Relaxed structures from a DFT study of these cases:
- tricarbonyl(2,3-dimethylbutadiene)ruthenium adsorbed on a full inhibitor layer of butanethiol (bound by BuSH → C4H9S* + ½ H2; 5.7 per nm²) on bare Ru(0001)
- the reaction Ru(dmbd)(CO)3 → Ru(dmbd)(CO)2* + CO* (Ru(dmbd)(CO)3 = tricarbonyl(2,3-dimethylbutadiene)ruthenium) at a full inhibitor layer of butanethiol (bound by BuSH → C4H9S* + ½ H2; 5.7 per nm²) on bare Ru(0001)
- the reaction [C4H9S]* + Ru(dmbd)(CO)3 → [C4H9S]Ru(dmbd)(CO)2* + CO (Ru(dmbd)(CO)3 = tricarbonyl(2,3-dimethylbutadiene)ruthenium) at a full inhibitor layer of butanethiol (bound by BuSH → C4H9S* + ½ H2; 5.7 per nm²) on bare Ru(0001)
- the reaction Ru(dmbd)(CO)3 → C9H9O3Ru* + H* (by C-H scission; Ru(dmbd)(CO)3 = tricarbonyl(2,3-dimethylbutadiene)ruthenium) at a full inhibitor layer of butanethiol (bound by BuSH → C4H9S* + ½ H2; 5.7 per nm²) on bare Ru(0001)
- tricarbonyl(2,3-dimethylbutadiene)ruthenium adsorbed on a full inhibitor layer of butanethiol (bound by BuSH → C4H9S* + ½ H2; 5.7 per nm²), less one molecule per cell, on bare Ru(0001)
- the reaction Ru(dmbd)(CO)3 → C9H9O3Ru* + H* (by C-H scission; Ru(dmbd)(CO)3 = tricarbonyl(2,3-dimethylbutadiene)ruthenium) at a full inhibitor layer of butanethiol (bound by BuSH → C4H9S* + ½ H2; 5.7 per nm²), less one molecule per cell, on bare Ru(0001)
- the reaction Ru(dmbd)(CO)3 → Ru(dmbd)(CO)2* + CO* (Ru(dmbd)(CO)3 = tricarbonyl(2,3-dimethylbutadiene)ruthenium) at a full inhibitor layer of butanethiol (bound by BuSH → C4H9S* + ½ H2; 5.7 per nm²), less one molecule per cell, on bare Ru(0001)
- the reaction [C4H9S]* + Ru(dmbd)(CO)3 → [C4H9S]Ru(dmbd)(CO)2* + CO (Ru(dmbd)(CO)3 = tricarbonyl(2,3-dimethylbutadiene)ruthenium) at a full inhibitor layer of butanethiol (bound by BuSH → C4H9S* + ½ H2; 5.7 per nm²), less one molecule per cell, on bare Ru(0001)

They can include metastable forms and reference structures, such as a clean host or a free molecule. Learned potentials proposed many of the starting structures, and made any amorphous part.

A slab (C40H82O2Ru101S8), relaxed in r2SCAN+rVV10 with the first 50 atoms held:
233
Lattice="13.485 0 0 -6.7425 11.6784 0 0 0 32.5" pbc="T T F"
Ru 0 1.557 6
Ru 2.697 1.557 6
Ru 5.394 1.557 6
Ru 8.091 1.557 6
Ru 10.788 1.557 6
Ru -1.349 3.893 6
Ru 1.348 3.893 6
Ru 4.045 3.893 6
Ru 6.742 3.893 6
Ru 9.439 3.893 6
Ru -2.697 6.229 6
Ru 0 6.229 6
Ru 2.697 6.229 6
Ru 5.394 6.229 6
Ru 8.091 6.229 6
Ru -4.046 8.564 6
Ru -1.349 8.564 6
Ru 1.348 8.564 6
Ru 4.045 8.564 6
Ru 6.742 8.564 6
Ru -5.394 10.9 6
Ru -2.697 10.9 6
Ru 0 10.9 6
Ru 2.697 10.9 6
Ru 5.394 10.9 6
Ru 1.348 0.779 8.126
Ru 4.045 0.779 8.126
Ru 6.742 0.779 8.126
Ru 9.439 0.779 8.126
Ru 12.136 0.779 8.126
Ru 0 3.114 8.126
Ru 2.697 3.114 8.126
Ru 5.394 3.114 8.126
Ru 8.091 3.114 8.126
Ru 10.788 3.114 8.126
Ru -1.349 5.45 8.126
Ru 1.348 5.45 8.126
Ru 4.045 5.45 8.126
Ru 6.742 5.45 8.126
Ru 9.439 5.45 8.126
Ru -2.697 7.786 8.126
Ru 0 7.786 8.126
Ru 2.697 7.786 8.126
Ru 5.394 7.786 8.126
Ru 8.091 7.786 8.126
Ru -4.046 10.121 8.126
Ru -1.349 10.121 8.126
Ru 1.348 10.121 8.126
Ru 4.045 10.121 8.126
Ru 6.742 10.121 8.126
Ru 0.023 1.56 10.245
Ru 5.387 1.56 10.24
Ru 10.76 1.56 10.211
Ru -1.357 3.893 10.232
Ru 9.444 3.887 10.238
Ru -2.707 6.232 10.222
Ru -0.003 6.222 10.22
Ru 5.383 6.229 10.248
Ru 8.078 6.239 10.246
Ru -4.042 8.571 10.228
Ru -1.345 8.557 10.219
Ru 1.351 8.564 10.238
Ru 4.043 8.57 10.249
Ru 6.751 8.572 10.238
Ru -2.715 10.908 10.25
Ru 0.01 10.907 10.239
Ru 2.699 10.904 10.228
Ru 5.393 10.896 10.245
Ru 8.116 1.54 10.259
Ru 2.68 1.55 10.274
Ru 1.365 3.888 10.257
Ru 4.041 3.908 10.27
Ru 6.727 3.908 10.255
Ru 2.713 6.213 10.276
Ru -5.392 10.902 10.257
Ru 12.159 0.774 12.236
Ru 4.065 0.775 12.316
Ru 6.762 0.778 12.296
Ru -0.027 3.147 12.309
Ru 2.704 3.13 12.342
Ru 5.415 3.095 12.318
Ru 8.096 3.149 12.303
Ru 10.793 3.085 12.313
Ru -1.343 5.44 12.259
Ru 6.788 5.437 12.33
Ru 9.455 5.44 12.295
Ru 1.295 5.479 12.318
Ru -2.676 7.764 12.27
Ru 0.003 7.787 12.285
Ru 2.706 7.774 12.307
Ru 5.423 7.814 12.309
Ru 8.105 7.805 12.304
Ru -4.034 10.149 12.325
Ru -1.356 10.126 12.285
Ru 4.117 10.1 12.348
Ru 6.692 10.168 12.323
Ru 1.296 10.071 12.4
Ru 1.293 0.811 12.475
Ru 9.478 0.783 12.485
Ru 4.03 5.446 12.63
C 2.643 10.79 13.696
S -3.928 8.458 14.02
S 5.455 1.445 14.058
S -0.184 4.701 14.105
S 8.017 4.651 14.136
S 4.076 7.272 14.05
S -0.067 9.187 14.08
S 10.831 1.715 14.229
C 0.93 1.321 14.425
S 3.562 3.963 14.365
H 7.519 9.399 14.606
Ru 12.769 0.175 14.652
O 2.888 10.501 14.857
H 8.711 2.187 15.117
C 6.796 9.932 15.205
O 1.478 1.934 15.29
H -2.203 4.407 15.352
H -1.646 6.089 15.387
H 5.906 9.355 15.398
C -1.339 5.051 15.532
H -4.146 10.768 15.548
C 9.564 1.708 15.593
H 6.178 4.458 15.64
H 9.441 6.758 15.633
H 1.634 8.64 15.622
H -2.061 11.554 15.63
H 9.33 0.654 15.724
C 4.756 0.964 15.691
H 3.749 1.382 15.661
H 1.583 4.035 15.668
H 2.322 5.63 15.655
C 7.247 4.294 15.793
C 2.523 4.565 15.766
H 6.212 7.383 15.789
C -4.051 7.842 15.752
C 0.579 8.859 15.774
C 4.097 7.591 15.863
H 3.916 8.668 15.897
H 7.397 3.228 15.962
H 0.059 7.962 16.124
H 8.438 8.148 16.083
C -6.185 10.862 16.164
H 3.235 7.093 16.304
H 4.668 10.368 16.338
H 0.933 10.893 16.26
C -4.734 11.035 16.425
C 5.407 7.185 16.504
C 5.009 11.38 16.495
H -2.068 7.755 16.599
H -2.749 9.362 16.584
H -0.7 10.343 16.611
H 2.248 0.375 16.709
H 5.401 6.106 16.66
C -2.998 8.311 16.744
C 0.353 10.06 16.667
H 6.566 1.08 16.846
H 7.582 6.16 16.815
H 10.99 0.341 16.894
C 5.527 1.418 16.911
C 9.99 2.355 16.897
H 5.546 2.51 16.947
H 9.724 3.41 16.886
H -0.342 3.773 16.93
C -0.681 4.813 16.873
H 8.908 5.046 16.944
C 7.815 5.106 16.943
H 0.213 5.44 16.947
C 6.347 11.651 16.863
H 11.08 2.327 16.995
H 3.334 3.092 17.067
C 3.203 4.179 17.07
H 4.21 4.607 17.123
H -4.449 10.389 17.258
H 0.783 1.656 17.536
H 5.454 8.969 17.714
C 5.683 7.906 17.828
H 2.868 10.043 17.826
C 0.001 0.985 17.894
H 2.313 8.379 17.909
H 8.248 1.772 18.01
H -2.503 4.52 17.985
C -1.603 5.134 18.046
H -1.935 6.168 17.952
H 6.759 7.861 18.029
H 9.521 0.595 18.056
C 9.333 1.672 18.099
C 0.727 9.825 18.128
C 4.887 0.882 18.192
H 3.837 1.193 18.225
H -0.858 1.582 18.197
C -3.533 8.101 18.162
H -1.872 11.466 18.154
H 1.421 4.131 18.255
C 2.417 4.57 18.315
C 7.279 4.612 18.285
H 6.185 4.676 18.28
H 2.271 5.658 18.337
H -3.814 7.051 18.279
H -4.469 8.661 18.268
C 2.164 9.375 18.327
H 7.505 3.549 18.39
H 0.053 9.078 18.558
H 0.546 10.752 18.681
H 0.378 0.477 18.79
H 3.852 7.315 18.843
C 4.926 7.339 19.021
H 5.244 6.32 19.24
H -1.661 7.909 19.248
H -2.291 9.554 19.189
C -2.577 8.503 19.273
C 9.8 2.206 19.445
C -0.954 4.939 19.41
H 2.428 9.331 19.386
H 6.64 1.029 19.469
C 5.595 1.349 19.456
H 5.585 2.438 19.53
H 9.62 3.278 19.538
H -0.607 3.91 19.542
H 8.927 5.301 19.517
C 7.836 5.365 19.485
H -0.09 5.596 19.536
H 7.575 6.424 19.455
H 10.872 2.042 19.581
H 3.133 3.015 19.638
C 3.077 4.106 19.605
H 4.095 4.49 19.698
H 5.097 7.939 19.918
H -1.66 5.156 20.215
H 9.282 1.711 20.27
H -3.035 8.359 20.254
H 5.115 0.95 20.353
H 7.453 4.952 20.421
H 2.516 4.436 20.482
